Relaxed point defects in ZnTi2N3 (R3m)

Each is one defect in a periodic cell, named by the atoms that it adds and removes. Nearby atoms may have rearranged, and its site needn't be the most stable one. Unless it was free, the lattice is the bulk crystal's, which may come from another functional.

One Zn vacancy (N48Ti32Zn15), relaxed in r2SCAN:
95
Lattice="6.0504 -3.4932 -7.7254 0 6.9864 -7.7254 6.0504 3.4932 7.7254" pbc="T T T"
N 6.05 3.493 -15.4
N 6.05 1.748 -13.16
N 4.539 4.366 -13.16
N 7.562 4.366 -13.16
Ti 6.05 3.493 -11.975
N 6.05 -0.011 -10.783
N 4.539 2.621 -10.794
N 7.562 2.621 -10.794
N 3.016 5.245 -10.783
N 6.05 5.238 -10.794
N 9.085 5.245 -10.783
Zn 6.05 1.731 -9.661
Zn 4.525 4.374 -9.661
Zn 7.576 4.374 -9.661
N 6.05 1.723 -7.769
N 4.518 4.378 -7.769
N 7.583 4.378 -7.769
Ti 6.05 -1.768 -6.831
Ti 4.553 0.9 -6.783
Ti 7.548 0.9 -6.783
Ti 3.056 3.493 -6.783
Ti 9.044 3.493 -6.783
Ti 1.494 6.124 -6.831
Ti 4.554 6.086 -6.783
Ti 7.547 6.086 -6.783
Ti 10.607 6.124 -6.831
Ti 6.05 3.493 -6.683
N 3.028 -0.012 -5.462
N 6.05 -0.011 -5.456
N 9.073 -0.012 -5.462
N 1.504 2.628 -5.462
N 4.529 2.615 -5.493
N 7.572 2.615 -5.493
N 10.597 2.628 -5.462
N 3.016 5.245 -5.456
N 9.085 5.245 -5.456
N 6.05 5.25 -5.493
N 4.526 7.863 -5.462
N 7.575 7.863 -5.462
Ti 4.525 -0.83 -4.262
Ti 7.576 -0.83 -4.262
Ti 3.061 1.767 -4.288
Ti 6.05 1.786 -4.28
Ti 9.04 1.767 -4.288
Ti 1.544 4.333 -4.262
Ti 4.572 4.347 -4.28
Ti 7.529 4.347 -4.28
Ti 10.557 4.333 -4.262
Ti 6.05 6.945 -4.288
Ti 3.07 6.976 -4.262
Ti 9.031 6.976 -4.262
N 1.543 0.891 -3.143
N 10.558 0.891 -3.143
N 6.05 8.698 -3.143
N 4.531 0.864 -3.049
N 7.57 0.864 -3.049
N 3.014 3.492 -3.049
N 6.05 3.493 -3.031
N 9.087 3.492 -3.049
N 4.533 6.123 -3.049
N 7.568 6.123 -3.049
Zn 2.919 0.014 -1.917
Zn 6.05 0.004 -1.925
Zn 9.182 0.014 -1.917
Zn 1.471 2.521 -1.917
Zn 10.629 2.521 -1.917
Zn 4.523 2.612 -1.911
Zn 7.577 2.612 -1.911
Zn 3.028 5.238 -1.925
Zn 9.072 5.238 -1.925
Zn 6.05 5.256 -1.911
Zn 4.603 7.945 -1.917
Zn 7.498 7.945 -1.917
N 3.017 0.009 -0.017
N 6.05 0.009 -0.026
N 9.083 0.009 -0.017
N 1.516 2.609 -0.017
N 4.54 2.621 -0.012
N 7.561 2.621 -0.012
N 10.585 2.609 -0.017
N 3.033 5.235 -0.026
N 6.05 5.237 -0.012
N 9.067 5.235 -0.026
N 4.549 7.862 -0.017
N 7.552 7.862 -0.017
Ti 6.05 1.732 0.981
Ti 3.045 1.758 0.961
Ti 9.056 1.758 0.961
Ti 4.525 4.374 0.981
Ti 7.575 4.374 0.981
Ti 6.05 6.964 0.961
N 6.05 3.493 2.286
Ti 4.584 2.647 3.532
Ti 7.516 2.647 3.532
Ti 6.05 5.186 3.532
